Relaxed crystal structures

Hf3Ti2Al3 (P63/mcm), relaxed in r2SCAN:
{"group": "P6_3/mcm", "cell": {"a": 7.987, "c": 5.41}, "sites": [["Hf", "6g", 0.2368, 0, 0.25], ["Ti", "4d", "1/3", "2/3", 0], ["Al", "6g", 0.5956, 0, 0.25]]}

Hf3Ti2Al3 (R-3m), relaxed in r2SCAN:
{"group": "R-3m", "cell": {"a": 4.656, "c": 23.353}, "sites": [["Al", "3a", 0, 0, 0], ["Ti", "6c", 0, 0, 0.1137], ["Al", "6c", 0, 0, 0.2348], ["Hf", "6c", 0, 0, 0.3736], ["Hf", "3b", 0, 0, 0.5]]}

Hf2TiCo2Si3 (Cmcm), relaxed in r2SCAN:
{"group": "Cmcm", "cell": {"a": 3.834, "b": 9.699, "c": 12.536}, "sites": [["Hf", "8f", 0, 0.0771, 0.1179], ["Ti", "4c", 0, 0.3681, 0.25], ["Co", "8f", 0, 0.2185, 0.581], ["Si", "4c", 0, 0.6745, 0.25], ["Si", "8f", 0, 0.389, 0.0454]]}
